Relaxed point defects in Cs2IN3 (I4/mmm)

Each is one defect in a periodic cell, named by the atoms that it adds and removes. Nearby atoms may have rearranged, and its site needn't be the most stable one. Unless it was free, the lattice is the bulk crystal's, which may come from another functional.

C in place of one N atom (CCs16I8N23, charge -1), loosely relaxed in r2SCAN+rVV10:
48
Lattice="-11.6931 0 0 0 -11.6931 0 -5.8465 -5.8465 10.3206" pbc="T T T"
I -8.673 -8.67 0.002
N -5.847 -5.846 -0.001
N 0 -5.846 0
I -8.677 -3.019 0.001
N -5.848 0 0.001
N -11.691 -11.691 1.237
N -5.846 -11.695 1.186
N -11.692 -5.847 1.185
N -5.845 -5.849 1.184
Cs -8.851 -11.694 2.475
Cs -2.841 -11.692 2.476
Cs -11.696 -8.85 2.477
Cs -11.696 -2.839 2.472
Cs -5.845 -8.797 2.62
Cs -8.794 -5.842 2.618
Cs -2.897 -5.844 2.619
Cs -5.848 -2.9 2.617
N -8.776 -8.772 3.975
N -2.92 -8.772 3.976
N -8.777 -2.916 3.975
N -2.92 -2.916 3.975
I -5.845 -5.846 5.12
I -11.696 -11.694 5.2
I -5.849 -11.698 5.162
N -8.771 -8.77 5.16
N -2.923 -8.77 5.161
I -11.694 -5.841 5.16
N -8.771 -2.922 5.16
N -2.923 -2.923 5.16
N -14.619 -14.622 6.344
N -8.765 -14.622 6.345
N -14.619 -8.768 6.345
N -8.766 -8.768 6.344
Cs -11.693 -14.639 7.703
Cs -14.644 -11.695 7.701
Cs -8.747 -11.696 7.702
Cs -11.696 -8.742 7.7
Cs -5.846 -14.699 7.846
Cs -5.845 -8.692 7.842
Cs -14.701 -5.846 7.845
Cs -8.693 -5.845 7.843
N -11.695 -11.691 9.135
N -5.848 -11.692 9.136
N -11.696 -5.844 9.137
N -5.853 -5.847 9.077
I -8.864 -14.522 10.319
I -8.871 -8.867 10.319
C -5.849 -5.846 10.318

C in place of one N atom (CCs16I8N23, charge +1), loosely relaxed in r2SCAN+rVV10:
48
Lattice="-11.6931 0 0 0 -11.6931 0 -5.8465 -5.8465 10.3206" pbc="T T T"
I -2.831 -2.876 0.082
N -11.57 -1.131 0.872
N -11.622 -5.852 1.048
N -5.784 -5.772 1.035
N -5.828 -11.615 1.08
N -11.596 -11.932 1.538
Cs -11.59 -8.772 2.186
Cs -2.968 -11.475 2.348
Cs -2.879 -5.91 2.43
Cs -5.85 -2.863 2.391
Cs -5.819 -8.641 2.48
Cs -8.656 -5.867 2.469
Cs -8.588 -11.597 2.577
Cs -11.575 -3.346 2.812
N -8.753 -8.716 3.845
N -2.838 -8.736 3.861
N -8.696 -2.88 3.853
N -3.014 -3.038 4.538
N -8.691 -14.524 5.037
I -11.737 -11.767 4.994
I -5.669 -11.525 5.016
N -14.523 -8.695 5.045
N -8.747 -8.71 5.03
I -5.703 -5.651 5.009
I -11.743 -6.04 5.131
N -14.515 -14.406 5.584
N -8.688 -14.473 6.22
N -14.516 -8.653 6.228
N -8.74 -8.704 6.214
Cs -5.833 -14.237 7.483
Cs -11.554 -14.573 7.627
Cs -8.729 -11.534 7.614
Cs -8.744 -5.763 7.573
Cs -14.535 -11.468 7.68
Cs -11.595 -8.736 7.692
Cs -5.821 -8.616 7.655
Cs -14.586 -5.842 7.754
N -5.86 -5.68 8.688
N -11.609 -11.612 8.988
N -5.788 -11.498 9.01
N -11.618 -5.78 9.032
C -5.816 -16.499 9.476
I -14.402 -14.464 10.074
I -8.854 -14.446 10.146
N -11.646 -17.467 10.215
N -11.62 -11.615 10.172
N -5.782 -11.597 10.189
I -14.567 -8.729 10.295

C in place of one N atom (CCs16I8N23, charge +3), loosely relaxed in r2SCAN+rVV10:
48
Lattice="-11.6931 0 0 0 -11.6931 0 -5.8465 -5.8465 10.3206" pbc="T T T"
N -11.843 -12.066 0.728
N -5.737 -5.724 1.025
N -5.728 -11.609 1.071
N -11.614 -5.691 1.073
N -0.999 -1.089 1.255
Cs -2.835 -5.893 2.335
Cs -5.905 -2.823 2.306
Cs -5.841 -8.629 2.418
Cs -8.638 -5.834 2.418
Cs -11.586 -8.643 2.506
Cs -8.636 -11.547 2.556
Cs -3.115 -11.319 2.841
Cs -11.332 -3.161 2.95
N -8.68 -8.656 3.942
N -2.888 -8.489 3.891
N -8.493 -2.853 3.868
N -2.901 -2.888 4.439
I -5.618 -5.581 4.927
N -8.621 -14.502 5.044
I -11.716 -11.686 5.004
I -5.877 -11.718 5.058
N -8.717 -8.695 5.124
N -14.505 -8.623 5.064
I -11.7 -5.928 5.074
N -14.508 -14.473 5.541
N -8.756 -14.46 6.22
N -14.435 -8.762 6.239
N -8.749 -8.731 6.31
Cs -5.709 -8.706 7.198
Cs -8.703 -5.696 7.285
Cs -5.882 -14.369 7.626
Cs -8.758 -11.661 7.573
Cs -11.648 -8.754 7.603
Cs -14.368 -5.866 7.588
Cs -11.525 -14.584 7.792
Cs -14.606 -11.511 7.806
N -5.628 -5.643 8.66
N -11.618 -11.603 8.975
N -5.958 -11.386 9.035
N -11.425 -5.932 9.032
C -5.807 -5.999 9.759
I -14.618 -14.62 10.13
I -8.578 -14.784 10.218
N -11.601 -11.588 10.16
N -5.862 -11.463 10.214
I -14.934 -8.497 10.246
N -11.5 -5.846 10.212
I -8.139 -8.2 10.297

C in place of one N atom (CCs16I8N23, charge +2, atomic moments summing to 0.7 μB), loosely relaxed in r2SCAN+rVV10:
48
Lattice="-11.6931 0 0 0 -11.6931 0 -5.8465 -5.8465 10.3206" pbc="T T T"
I -2.797 -2.833 0.028
N -11.395 -0.923 0.78
N -5.729 -5.84 1.026
N -5.728 -11.572 1.056
N -11.599 -5.909 1.052
N -11.369 -11.689 1.394
Cs -8.624 -5.862 2.442
Cs -2.866 -5.887 2.372
Cs -5.794 -2.872 2.39
Cs -2.9 -11.564 2.465
Cs -5.795 -8.665 2.457
Cs -8.476 -11.624 2.623
Cs -11.564 -8.662 2.575
Cs -11.505 -3.254 2.675
N -2.862 -8.709 3.847
N -8.655 -8.707 3.851
N -8.616 -2.919 3.911
N -2.924 -3.07 4.485
I -11.663 -11.762 4.987
I -5.644 -11.43 5.026
N -8.691 -8.749 5.035
N -2.87 -8.698 5.033
I -5.681 -5.707 5.024
N -8.654 -14.552 5.094
I -11.943 -5.88 5.128
N -14.407 -14.325 5.483
N -8.729 -8.79 6.217
N -14.569 -8.688 6.216
N -8.69 -14.495 6.278
Cs -5.657 -14.293 7.291
Cs -8.909 -5.861 7.286
Cs -11.611 -14.568 7.649
Cs -8.692 -11.561 7.602
Cs -14.518 -11.491 7.711
Cs -11.627 -8.748 7.679
Cs -5.839 -8.59 7.73
Cs -14.688 -5.887 7.812
N -6.309 -5.384 8.791
N -11.568 -11.672 8.977
N -5.805 -11.604 9.009
N -11.628 -5.772 9.008
C -6.705 -16.227 9.492
I -14.613 -14.57 10.116
I -8.602 -14.632 10.112
N -11.601 -17.442 10.192
N -11.573 -11.679 10.162
N -5.778 -11.68 10.19
I -14.519 -8.747 10.292

C in place of one N atom (CCs32I16N47, atomic moments summing to 0.7 μB), relaxed in r2SCAN+rVV10:
96
Lattice="0 -11.6931 -10.3206 -11.6931 0 -10.3206 11.6931 0 -10.3206" pbc="T T T"
N 0 -11.688 -29.72
N -2.926 -8.768 -24.614
N 2.922 -8.772 -24.618
Cs -2.92 -11.691 -23.219
Cs 2.926 -11.688 -23.217
Cs -0.001 -8.771 -23.218
Cs 5.838 -8.769 -23.222
Cs 0.006 -2.94 -23.228
N 0 -5.843 -21.826
I -8.764 -8.773 -20.638
I -2.924 -8.769 -20.641
I 2.923 -8.771 -20.641
I 8.748 -8.751 -20.639
N 0 -5.844 -20.641
C -0.001 0 -20.63
N -5.846 -5.847 -19.456
N 0 -5.844 -19.456
N 5.847 -5.847 -19.456
Cs -5.844 -8.765 -18.061
Cs 0.004 -8.766 -18.063
Cs 5.843 -8.762 -18.06
Cs 2.922 -5.857 -18.058
Cs -2.924 -5.85 -18.059
Cs 8.767 -5.844 -18.058
Cs 0.009 -2.932 -18.051
Cs 2.926 -0.009 -18.052
Cs 8.759 -11.689 -18.05
N -8.772 -8.772 -16.667
N -2.925 -8.769 -16.666
N 2.921 -8.773 -16.662
N 8.767 -8.767 -16.663
N -2.921 -2.919 -16.668
N 2.926 -2.924 -16.664
N -8.771 -8.772 -15.483
N -2.925 -8.769 -15.482
N 2.921 -8.774 -15.477
N 8.767 -8.768 -15.478
I -5.846 -5.847 -15.481
I 0 -5.848 -15.479
I 5.846 -5.846 -15.479
N -2.921 -2.92 -15.483
N 2.926 -2.925 -15.479
I 0.006 -0.001 -15.469
N -2.925 -8.769 -14.297
N 2.92 -8.775 -14.292
N -8.768 -2.924 -14.297
N -2.921 -2.921 -14.298
N 2.926 -2.925 -14.294
N 8.773 -2.92 -14.293
Cs -2.924 -11.683 -12.908
Cs -0.009 -8.761 -12.908
Cs 5.843 -8.774 -12.902
Cs -8.766 -5.848 -12.904
Cs -2.922 -5.837 -12.904
Cs 2.923 -5.843 -12.903
Cs 8.775 -5.842 -12.903
Cs -5.843 -2.93 -12.903
Cs -0.004 -2.928 -12.897
Cs 5.844 -2.928 -12.901
Cs -8.762 -0.006 -12.906
N -5.847 -5.846 -11.505
N 0 -5.849 -11.505
N 5.846 -5.846 -11.505
N -5.848 0 -11.505
N 0 0.001 -11.505
N 5.848 0.001 -11.504
N -5.847 -5.846 -10.32
N 0 -5.85 -10.32
N 5.847 -5.846 -10.32
I -8.745 -2.946 -10.318
I -2.923 -2.922 -10.32
I 2.924 -2.923 -10.32
I 8.765 -2.923 -10.319
N -5.848 0 -10.321
N 0 0 -10.32
N 5.848 0 -10.319
N 0 -5.85 -9.135
N -5.848 0 -9.136
N 0 0 -9.135
N 5.848 0 -9.135
Cs -0.004 -8.749 -7.728
Cs 2.917 -5.85 -7.738
Cs -5.836 -2.924 -7.739
Cs 0.002 -2.921 -7.742
Cs 5.849 -2.919 -7.74
Cs -2.924 -0.005 -7.742
Cs 2.92 -0.002 -7.741
N -2.921 -2.92 -6.342
N 2.925 -2.924 -6.346
I 0 -5.845 -5.158
N -2.921 -2.92 -5.157
N 2.925 -2.924 -5.161
I -5.845 0 -5.158
I -0.002 0.001 -5.162
I 5.845 0 -5.158
N -0.001 -0.006 -1.22
